Relaxed structures from a DFT study of TiF4 adsorbed on bare RuAl(110)

They can include metastable forms and reference structures, such as a clean host or a free molecule. Learned potentials proposed many of the starting structures, and made any amorphous part.

A slab (Al32F4Ru32Ti), relaxed in r2SCAN+rVV10 with the first 32 atoms held:
69
Lattice="11.9071 0 0 -5.9535 8.4196 0 0 0 23" pbc="T T F"
Al 1.488 0 5
Al 4.465 0 5
Al 7.442 0 5
Al 10.419 0 5
Ru 0 2.105 5
Ru 2.977 2.105 5
Ru 5.954 2.105 5
Ru 8.93 2.105 5
Al -1.488 4.21 5
Al 1.488 4.21 5
Al 4.465 4.21 5
Al 7.442 4.21 5
Ru -2.977 6.315 5
Ru 0 6.315 5
Ru 2.977 6.315 5
Ru 5.954 6.315 5
Ru 0 0 7.105
Ru 2.977 0 7.105
Ru 5.954 0 7.105
Ru 8.93 0 7.105
Al -1.488 2.105 7.105
Al 1.488 2.105 7.105
Al 4.465 2.105 7.105
Al 7.442 2.105 7.105
Ru -2.977 4.21 7.105
Ru 0 4.21 7.105
Ru 2.977 4.21 7.105
Ru 5.954 4.21 7.105
Al -4.465 6.315 7.105
Al -1.488 6.315 7.105
Al 1.488 6.315 7.105
Al 4.465 6.315 7.105
Al 1.583 0 9.08
Al 10.323 0.002 9.081
Al 4.479 0 9.181
Al 7.429 0.002 9.181
Ru 2.963 2.115 9.215
Ru 5.952 2.108 9.177
Ru 8.945 2.118 9.215
Al -1.502 4.226 9.175
Al 1.504 4.222 9.173
Al 4.449 4.199 9.173
Al 7.456 4.196 9.175
Ru -2.99 6.305 9.214
Ru 0.001 6.314 9.177
Ru 2.991 6.307 9.215
Ru -0.003 2.139 9.328
Ru 5.957 6.281 9.329
Ru 0.001 -0.001 10.998
Ru 8.895 0.005 11.219
Ru -2.941 8.418 11.219
Ru 5.954 0.002 11.281
Al 4.483 2.118 11.278
Al 7.419 2.122 11.277
Ru -2.977 4.212 11.287
Ru 0.003 4.197 11.251
Ru 2.977 4.21 11.284
Ru 5.95 4.227 11.252
Al -1.466 6.301 11.276
Al 1.47 6.306 11.279
Al 1.546 2.106 11.554
Al 10.363 2.111 11.556
Al -4.409 6.311 11.559
Al 4.406 6.316 11.557
Ti -0.002 0.001 13.117
F 1.334 1.487 13.343
F 10.572 1.49 13.345
F -4.622 6.932 13.346
F 4.616 6.936 13.347

A slab (Al32F4Ru32Ti), relaxed in rev-vdW-DF2 with the first 32 atoms held:
69
Lattice="11.9714 0 0 -5.9857 8.465 0 0 0 23.1242" pbc="T T F"
Al 1.496 0 5.027
Al 4.489 0 5.027
Al 7.482 0 5.027
Al 10.475 0 5.027
Ru 0 2.116 5.027
Ru 2.993 2.116 5.027
Ru 5.986 2.116 5.027
Ru 8.978 2.116 5.027
Al -1.496 4.233 5.027
Al 1.496 4.233 5.027
Al 4.489 4.233 5.027
Al 7.482 4.233 5.027
Ru -2.993 6.349 5.027
Ru 0 6.349 5.027
Ru 2.993 6.349 5.027
Ru 5.986 6.349 5.027
Ru 0 0 7.143
Ru 2.993 0 7.143
Ru 5.986 0 7.143
Ru 8.978 0 7.143
Al -1.496 2.116 7.143
Al 1.496 2.116 7.143
Al 4.489 2.116 7.143
Al 7.482 2.116 7.143
Ru -2.993 4.233 7.143
Ru 0 4.233 7.143
Ru 2.993 4.233 7.143
Ru 5.986 4.233 7.143
Al -4.489 6.349 7.143
Al -1.496 6.349 7.143
Al 1.496 6.349 7.143
Al 4.489 6.349 7.143
Al 1.498 0.006 9.214
Al 10.468 0.001 9.219
Ru -0.007 2.118 9.235
Ru 8.979 2.11 9.232
Al -1.505 4.233 9.241
Al 1.487 4.232 9.232
Al 4.461 4.231 9.227
Al 7.527 4.231 9.159
Ru -0.006 6.347 9.236
Ru -2.993 6.354 9.233
Al -1.503 8.464 9.221
Al 1.501 8.457 9.215
Ru 3.006 2.127 9.27
Ru 5.969 2.109 9.301
Ru 3.007 6.337 9.268
Ru 5.967 6.355 9.301
Ru 8.977 0.011 11.304
Ru -0.004 0.07 11.297
Ru -0.029 4.235 11.317
Ru 6.039 4.233 11.256
Ru 8.905 4.238 11.327
Ru 0.006 8.393 11.294
Ru -3.001 8.457 11.302
Al 1.494 2.135 11.363
Al 7.498 2.076 11.378
Al 10.441 2.155 11.375
Ru 2.974 4.227 11.352
Al -1.527 6.319 11.38
Al 1.502 6.327 11.363
Al -4.479 6.393 11.382
Al 4.514 2.051 11.535
Al 4.506 6.405 11.532
F 4.751 2.228 13.377
Ti 5.056 4.232 13.427
F 4.742 6.235 13.376
F 3.149 4.23 13.552
F 6.328 4.236 14.676

A slab (Al32F4Ru32Ti), relaxed in vdW-DF2 with the first 32 atoms held:
69
Lattice="12.2309 0 0 -6.1155 8.6486 0 0 0 23.6256" pbc="T T F"
Al 1.528 0 5.136
Al 4.586 0 5.136
Al 7.644 0 5.136
Al 10.702 0 5.136
Ru 0 2.162 5.136
Ru 3.058 2.162 5.136
Ru 6.116 2.162 5.136
Ru 9.173 2.162 5.136
Al -1.529 4.324 5.136
Al 1.529 4.324 5.136
Al 4.586 4.324 5.136
Al 7.644 4.324 5.136
Ru -3.058 6.487 5.136
Ru 0 6.487 5.136
Ru 3.058 6.487 5.136
Ru 6.116 6.487 5.136
Ru 0 0 7.298
Ru 3.058 0 7.298
Ru 6.116 0 7.298
Ru 9.173 0 7.298
Al -1.528 2.162 7.298
Al 1.529 2.162 7.298
Al 4.586 2.162 7.298
Al 7.644 2.162 7.298
Ru -3.058 4.324 7.298
Ru 0 4.324 7.298
Ru 3.058 4.324 7.298
Ru 6.116 4.324 7.298
Al -4.586 6.487 7.298
Al -1.528 6.487 7.298
Al 1.529 6.487 7.298
Al 4.586 6.487 7.298
Al 1.532 0.006 9.408
Al 10.692 0.004 9.419
Ru -0.006 2.165 9.428
Ru 9.174 2.158 9.425
Al -1.537 4.325 9.439
Al 1.516 4.324 9.43
Al 4.559 4.323 9.428
Al 7.689 4.323 9.356
Ru -3.057 6.49 9.427
Ru -0.006 6.484 9.429
Al -1.538 8.645 9.421
Al 1.534 8.641 9.409
Ru 3.071 2.174 9.467
Ru 6.094 2.155 9.507
Ru 3.074 6.473 9.466
Ru 6.093 6.493 9.507
Ru 0.007 0.083 11.541
Ru 6.152 4.325 11.531
Ru 0.016 8.563 11.54
Ru 9.162 0.016 11.554
Al 7.664 2.126 11.611
Al 1.53 2.188 11.604
Al 10.666 2.198 11.618
Ru -0.039 4.326 11.566
Ru 3.035 4.319 11.587
Ru 9.099 4.329 11.574
Al -4.573 6.527 11.617
Al -1.562 6.459 11.623
Al 1.539 6.456 11.603
Ru -3.075 8.634 11.551
Al 4.613 2.058 11.806
Al 4.604 6.581 11.804
F 4.861 2.278 13.65
F 4.85 6.367 13.649
Ti 5.155 4.323 13.742
F 3.23 4.319 13.877
F 6.463 4.327 14.999
